Relaxed structures from a DFT study of one Pd atom on free-standing graphene with a divacancy rebuilt as three pentagons and three heptagons

They can include metastable forms and reference structures, such as a clean host or a free molecule. Learned potentials proposed many of the starting structures, and made any amorphous part.

A slab (C70Pd, net moment 0.9 μB), relaxed in r2SCAN+rVV10:
71
Lattice="14.7285 0 0 -7.3642 12.7552 0 0 0 14" pbc="T T F"
C 6.21 0.707 6.044
C 8.7 0.712 6.04
C 4.962 1.407 6.044
C 7.443 1.414 6.037
C 9.946 1.421 6.046
C -0.172 2.712 6.049
C 2.361 2.666 6.025
C 4.902 2.811 6.029
C 7.386 2.835 6.031
C 9.842 2.848 6.047
C 1.12 3.38 6.025
C 3.614 3.435 6.022
C 6.133 3.53 6.025
C 8.6 3.556 6.036
C 1.16 4.85 6.026
C 3.625 4.868 6.019
C 6.119 4.944 6.022
C -1.27 5.003 6.048
C 8.577 4.987 6.034
C 11.006 5.031 6.048
C 2.396 5.577 6.022
C 4.861 5.605 6.021
C -2.5 5.735 6.049
C -0.025 5.654 6.037
C 7.345 5.681 6.026
C 9.777 5.748 6.04
C 2.415 7.015 6.027
C 4.865 7.025 6.025
C -0.017 7.079 6.038
C 7.338 7.107 6.027
C -2.504 7.156 6.047
C 9.757 7.187 6.04
C 3.643 7.729 6.028
C -1.246 7.817 6.045
C 1.214 7.774 6.034
C 6.095 7.756 6.026
C -3.74 7.894 6.047
C 8.52 7.916 6.034
C -1.228 9.229 6.049
C 1.239 9.205 6.037
C 3.661 9.159 6.03
C 6.083 9.156 6.024
C 8.474 9.386 6.035
C 4.879 9.85 6.025
C 0.022 9.924 6.044
C 2.478 9.912 6.034
C 7.185 10.053 6.021
C 0.082 11.345 6.045
C 2.587 11.34 6.037
C 5.102 11.252 6.023
C 6.604 11.447 6.012
C 1.337 12.047 6.04
C 3.883 12.035 6.035
C 7.345 12.741 6.034
C 1.498 0.009 6.097
C 3.754 0.7 6.058
C 11.247 0.722 6.052
C 2.432 1.215 6.054
C -0.749 1.308 6.08
C 12.454 1.511 6.071
C 12.242 2.908 6.065
C -1.279 3.603 6.055
C 11.023 3.603 6.055
C -3.749 9.328 6.055
C -2.462 9.951 6.058
C -5.005 10.104 6.057
C -2.398 11.352 6.062
C -4.924 11.544 6.079
C -3.61 12.06 6.07
C -1.153 12.052 6.051
Pd 0.419 0.473 7.988

A slab (C70Pd), relaxed in r2SCAN+rVV10:
71
Lattice="14.7285 0 0 -7.3642 12.7552 0 0 0 14" pbc="T T F"
C -0.006 0.01 6.03
C 1.498 0 6.004
C 3.744 0.688 6.003
C 6.198 0.696 6
C 8.689 0.702 5.997
C 11.236 0.713 5.997
C 2.417 1.194 6.003
C 13.962 1.308 6.004
C 4.951 1.396 6.002
C 7.432 1.404 5.998
C 9.937 1.41 5.997
C 12.455 1.497 6
C 2.346 2.647 6.003
C -0.191 2.7 6.003
C 4.89 2.798 6.003
C 7.374 2.823 5.999
C 9.83 2.837 5.997
C 12.23 2.9 6.001
C 1.102 3.365 6.003
C 3.599 3.42 6.003
C 6.119 3.518 6.002
C 8.589 3.543 5.999
C -1.294 3.596 6.003
C 11.014 3.591 5.999
C 1.145 4.836 6.004
C 3.61 4.854 6.005
C 6.106 4.932 6.004
C -1.284 4.995 6.002
C 8.565 4.975 6
C 10.995 5.021 5.999
C -0.039 5.644 6.003
C 2.381 5.563 6.005
C 4.848 5.591 6.006
C -2.514 5.726 6
C 7.333 5.668 6.004
C 9.765 5.735 5.999
C 2.401 7.004 6.006
C 4.852 7.013 6.01
C -2.517 7.149 5.999
C -0.03 7.068 6.002
C 7.326 7.096 6.008
C 9.746 7.174 5.999
C 3.63 7.718 6.01
C 6.081 7.743 6.012
C -1.259 7.807 6
C 1.201 7.763 6.005
C -3.753 7.885 5.997
C 8.51 7.9 6.004
C 3.647 9.148 6.012
C 6.073 9.145 6.015
C -1.243 9.22 5.999
C 1.224 9.194 6.004
C -3.764 9.321 5.996
C 8.468 9.372 6.006
C 4.866 9.842 6.016
C -2.475 9.941 5.997
C 0.009 9.915 6
C 2.465 9.902 6.008
C 7.179 10.027 6.025
C -5.018 10.097 5.997
C 5.077 11.24 6.025
C -2.414 11.343 5.999
C 0.067 11.335 5.999
C 2.57 11.33 6.003
C -4.949 11.545 6.001
C -1.166 12.042 5.999
C 1.323 12.038 5.999
C 3.865 12.029 6.006
C -3.62 12.052 6.001
C 6.598 11.449 6.064
Pd 7.054 12.231 8.004

A slab (C70Pd, net moment 0.9 μB), relaxed in r2SCAN+rVV10:
71
Lattice="14.7285 0 0 -7.3642 12.7552 0 0 0 14" pbc="T T F"
C 3.739 0.687 6
C 6.193 0.697 6.002
C 8.682 0.704 6.004
C 11.224 0.712 6.013
C 2.406 1.192 6.001
C 4.944 1.397 6.001
C 7.425 1.406 6.004
C 9.927 1.413 6.011
C 12.434 1.503 6.034
C 2.343 2.647 6.008
C -0.189 2.716 6.044
C 4.885 2.8 6.005
C 7.368 2.824 6.009
C 9.824 2.839 6.019
C 12.225 2.901 6.033
C 1.102 3.37 6.025
C 3.594 3.42 6.008
C 6.114 3.519 6.01
C 8.583 3.546 6.016
C -1.295 3.598 6.038
C 11.008 3.595 6.029
C 1.144 4.844 6.025
C 3.607 4.856 6.015
C 6.102 4.933 6.017
C -1.286 5 6.034
C 8.561 4.977 6.021
C 10.991 5.024 6.029
C -0.04 5.647 6.029
C 2.38 5.568 6.019
C 4.844 5.593 6.018
C -2.516 5.729 6.03
C 7.328 5.669 6.022
C 9.761 5.739 6.025
C 2.402 7.008 6.019
C 4.85 7.014 6.023
C -0.031 7.074 6.023
C 7.322 7.097 6.027
C -2.52 7.151 6.025
C 9.742 7.177 6.024
C 3.629 7.722 6.02
C 6.078 7.744 6.028
C -1.261 7.81 6.021
C 1.2 7.768 6.018
C -3.757 7.888 6.022
C 8.505 7.904 6.026
C 6.071 9.146 6.03
C -1.243 9.222 6.014
C 1.225 9.198 6.011
C 3.649 9.153 6.018
C -3.766 9.322 6.017
C 8.46 9.376 6.026
C 4.865 9.845 6.022
C -2.476 9.943 6.012
C 0.008 9.917 6.009
C 2.463 9.906 6.01
C 7.173 10.033 6.032
C -5.018 10.1 6.017
C 5.089 11.248 6.017
C -2.414 11.343 6.006
C 0.066 11.336 6.004
C 2.57 11.333 6.004
C 6.59 11.446 6.031
C -4.945 11.542 6.009
C -1.169 12.043 6.003
C 1.32 12.04 6.002
C 3.864 12.031 6.005
C -3.622 12.052 6.004
C 7.36 12.736 6.026
C -5.87 12.754 6.005
C 13.96 1.297 6.075
Pd 14.277 0.418 8

A slab (C70), relaxed in r2SCAN+rVV10:
70
Lattice="14.7285 0 0 -7.3642 12.7552 0 0 0 14" pbc="T T F"
C 1.489 0.001 6.995
C 3.747 0.693 6.992
C 6.207 0.702 6.991
C 8.701 0.709 6.991
C 11.251 0.718 6.992
C 2.417 1.197 6.995
C -0.747 1.291 6.992
C 4.957 1.401 6.992
C 7.442 1.41 6.99
C 9.949 1.416 6.988
C 12.472 1.496 6.988
C -0.175 2.694 6.991
C 2.356 2.65 6.998
C 4.901 2.804 6.997
C 7.386 2.829 6.991
C 9.843 2.842 6.984
C 12.246 2.9 6.981
C 1.114 3.368 6.997
C 3.61 3.426 7.002
C 6.131 3.524 6.998
C 8.602 3.549 6.988
C -1.276 3.594 6.984
C 11.029 3.594 6.98
C 1.159 4.841 7
C 3.624 4.861 7.009
C 6.118 4.939 7.004
C -1.268 4.996 6.984
C 8.578 4.982 6.991
C 11.009 5.024 6.98
C -0.025 5.648 6.994
C 2.395 5.57 7.009
C 4.861 5.6 7.012
C -2.498 5.728 6.982
C 7.346 5.676 7.001
C 9.779 5.741 6.986
C 2.416 7.012 7.013
C 4.867 7.023 7.019
C -0.016 7.073 6.997
C 7.339 7.105 7.006
C -2.503 7.152 6.985
C 9.759 7.181 6.989
C 3.646 7.729 7.02
C -1.246 7.812 6.991
C 1.215 7.77 7.007
C 6.096 7.756 7.016
C -3.74 7.891 6.987
C 8.522 7.91 6.998
C -1.23 9.226 6.993
C 1.24 9.202 7.006
C 3.666 9.159 7.019
C 6.09 9.159 7.016
C -3.751 9.326 6.989
C 8.477 9.384 6.999
C -2.463 9.947 6.99
C 0.023 9.922 6.998
C 2.48 9.91 7.011
C 4.884 9.855 7.018
C -5.007 10.104 6.993
C 7.191 10.055 7.006
C 0.08 11.341 6.995
C 2.586 11.337 7.004
C 5.109 11.257 7.008
C -2.405 11.35 6.99
C 6.619 11.468 7.003
C -4.944 11.551 6.992
C -1.157 12.048 6.991
C 1.337 12.044 6.997
C 3.885 12.035 7.001
C -3.615 12.057 6.99
C 7.36 12.752 6.997
